Relaxed structures from a DFT study of CH2CCCCH2 adsorbed on Sc/Si-terminated ScSi(010) (axes c < a < b)

They can include metastable forms and reference structures, such as a clean host or a free molecule. Learned potentials proposed many of the starting structures, and made any amorphous part.

A slab (C5H4Sc32Si32), relaxed in rev-vdW-DF2 with the first 32 atoms held:
73
Lattice="10.8048 0 0 -0.896 10.7675 0 0 0 25" pbc="T T F"
Sc 0.619 0.673 6
Sc 6.022 0.673 6
Sc 3.096 3.365 6
Sc 8.499 3.365 6
Sc 0.171 6.057 6
Sc 5.574 6.057 6
Sc 2.648 8.749 6
Sc 8.051 8.749 6
Si 3.321 0.673 6.562
Si 8.723 0.673 6.562
Si 0.395 3.365 6.562
Si 5.798 3.365 6.562
Si 2.873 6.057 6.562
Si 8.275 6.057 6.562
Si -0.053 8.749 6.562
Si 5.35 8.749 6.562
Si 4.559 2.019 8.182
Si 9.961 2.019 8.182
Si 1.634 4.711 8.182
Si 7.036 4.711 8.182
Si 4.111 7.403 8.182
Si 9.514 7.403 8.182
Si 1.186 10.095 8.182
Si 6.588 10.095 8.182
Sc 1.858 2.019 8.744
Sc 7.26 2.019 8.744
Sc 4.335 4.711 8.744
Sc 9.738 4.711 8.744
Sc 1.41 7.403 8.744
Sc 6.812 7.403 8.744
Sc 3.887 10.095 8.744
Sc 9.289 10.095 8.744
Sc 4.575 2.004 10.927
Sc 9.927 2.014 10.942
Sc 1.617 4.725 10.926
Sc 7.069 4.715 10.943
Sc 4.107 7.422 10.949
Sc 9.509 7.403 10.937
Sc 1.19 10.075 10.949
Sc 6.591 10.094 10.937
Si 1.789 1.967 11.435
Si 4.403 4.762 11.436
Si 7.264 2.026 11.522
Si 9.732 4.702 11.522
Si 1.411 7.403 11.523
Si 6.81 7.399 11.504
Si 3.885 10.093 11.522
Si 9.291 10.097 11.503
Si 3.095 3.365 12.758
Si 6.056 0.643 13.123
Si 0.137 6.085 13.123
Si 0.62 0.679 13.172
Si 8.498 3.364 13.187
Si 5.572 6.048 13.173
Si 2.648 8.748 13.192
Si 8.05 8.748 13.164
Sc 8.733 0.671 13.605
Sc 8.264 6.058 13.606
Sc 5.359 8.74 13.597
Sc -0.062 8.756 13.597
Sc 3.377 0.802 13.692
Sc 5.675 3.3 13.722
Sc 0.517 3.426 13.719
Sc 2.815 5.929 13.693
C 3.086 3.363 14.675
C 4.019 2.398 15.2
C 2.164 4.336 15.206
C 4.959 2.675 16.17
C 1.217 4.059 16.168
H 5.663 1.904 16.498
H 0.518 4.834 16.501
H 1.227 3.131 16.76
H 4.935 3.596 16.773

A slab (C5H4Sc32Si32), relaxed in rev-vdW-DF2 with the first 32 atoms held:
73
Lattice="10.8048 0 0 -0.896 10.7675 0 0 0 25" pbc="T T F"
Sc 0.619 0.673 6
Sc 6.022 0.673 6
Sc 3.096 3.365 6
Sc 8.499 3.365 6
Sc 0.171 6.057 6
Sc 5.574 6.057 6
Sc 2.648 8.749 6
Sc 8.051 8.749 6
Si 3.321 0.673 6.562
Si 8.723 0.673 6.562
Si 0.395 3.365 6.562
Si 5.798 3.365 6.562
Si 2.873 6.057 6.562
Si 8.275 6.057 6.562
Si -0.053 8.749 6.562
Si 5.35 8.749 6.562
Si 4.559 2.019 8.182
Si 9.961 2.019 8.182
Si 1.634 4.711 8.182
Si 7.036 4.711 8.182
Si 4.111 7.403 8.182
Si 9.514 7.403 8.182
Si 1.186 10.095 8.182
Si 6.588 10.095 8.182
Sc 1.858 2.019 8.744
Sc 7.26 2.019 8.744
Sc 4.335 4.711 8.744
Sc 9.738 4.711 8.744
Sc 1.41 7.403 8.744
Sc 6.812 7.403 8.744
Sc 3.887 10.095 8.744
Sc 9.289 10.095 8.744
Sc 4.583 1.996 10.94
Sc 9.964 2.056 10.944
Sc 1.613 4.73 10.935
Sc 7.03 4.678 10.941
Sc 4.074 7.397 10.944
Sc 9.536 7.382 10.938
Sc 1.218 10.103 10.941
Sc 6.573 10.108 10.911
Si 6.743 7.352 11.441
Si 9.334 10.167 11.441
Si 1.864 2.032 11.47
Si 7.278 2.009 11.537
Si 4.322 4.703 11.47
Si 9.721 4.718 11.544
Si 1.4 7.418 11.544
Si 3.898 10.077 11.538
Si 8.077 8.723 12.769
Si 0.658 0.735 13.11
Si 3.097 3.364 13.14
Si 5.515 6.013 13.109
Si 6.049 0.648 13.153
Si 8.504 3.342 13.202
Si 0.153 6.073 13.19
Si 2.67 8.745 13.203
Sc 3.316 0.686 13.584
Sc 0.412 3.367 13.595
Sc 5.784 3.368 13.584
Sc 2.871 6.039 13.595
Sc 8.185 6.114 13.722
Sc -0.119 8.832 13.723
Sc 8.777 0.447 13.759
Sc 5.579 8.713 13.761
C 7.814 8.967 14.69
C 7.074 7.816 15.168
C 8.9 9.801 15.167
C 7.55 6.799 15.985
C 9.953 9.413 15.986
H 6.852 6.044 16.368
H -0.158 10.173 16.368
H 8.509 6.86 16.52
H 9.972 8.454 16.525

A slab (C5H4Sc32Si32), relaxed in rev-vdW-DF2 with the first 32 atoms held:
73
Lattice="10.8048 0 0 -0.896 10.7675 0 0 0 25" pbc="T T F"
Sc 0.619 0.673 6
Sc 6.022 0.673 6
Sc 3.096 3.365 6
Sc 8.499 3.365 6
Sc 0.171 6.057 6
Sc 5.574 6.057 6
Sc 2.648 8.749 6
Sc 8.051 8.749 6
Si 3.321 0.673 6.562
Si 8.723 0.673 6.562
Si 0.395 3.365 6.562
Si 5.798 3.365 6.562
Si 2.873 6.057 6.562
Si 8.275 6.057 6.562
Si -0.053 8.749 6.562
Si 5.35 8.749 6.562
Si 4.559 2.019 8.182
Si 9.961 2.019 8.182
Si 1.634 4.711 8.182
Si 7.036 4.711 8.182
Si 4.111 7.403 8.182
Si 9.514 7.403 8.182
Si 1.186 10.095 8.182
Si 6.588 10.095 8.182
Sc 1.858 2.019 8.744
Sc 7.26 2.019 8.744
Sc 4.335 4.711 8.744
Sc 9.738 4.711 8.744
Sc 1.41 7.403 8.744
Sc 6.812 7.403 8.744
Sc 3.887 10.095 8.744
Sc 9.289 10.095 8.744
Sc 4.587 2.005 10.911
Sc 9.914 2.01 10.941
Sc 1.604 4.724 10.911
Sc 7.082 4.72 10.941
Sc 9.537 7.378 10.941
Sc 4.113 7.451 10.934
Sc 1.183 10.045 10.934
Sc 6.564 10.119 10.941
Si 1.791 1.948 11.441
Si 4.4 4.781 11.442
Si 1.426 7.385 11.547
Si 6.822 7.415 11.468
Si 3.87 10.112 11.547
Si 9.278 10.082 11.468
Si 7.247 2.041 11.559
Si 9.749 4.688 11.558
Si 3.095 3.364 12.726
Si 0.574 0.616 13.106
Si 5.617 6.114 13.107
Si 8.05 8.748 13.14
Si 5.998 0.698 13.2
Si 8.498 3.365 13.213
Si 0.193 6.032 13.199
Si 2.648 8.748 13.205
Sc 8.731 0.663 13.6
Sc 8.266 6.066 13.6
Sc -0.065 8.745 13.586
Sc 5.361 8.752 13.587
Sc 3.232 0.788 13.706
Sc 2.958 5.938 13.707
Sc 0.561 3.303 13.757
Sc 5.631 3.428 13.759
C 3.089 3.369 14.644
C 2.296 2.277 15.152
C 3.894 4.451 15.151
C 1.239 2.488 16.028
C 4.947 4.231 16.03
H 0.645 1.645 16.394
H 5.546 5.07 16.398
H 5.033 3.292 16.603
H 1.139 3.428 16.598
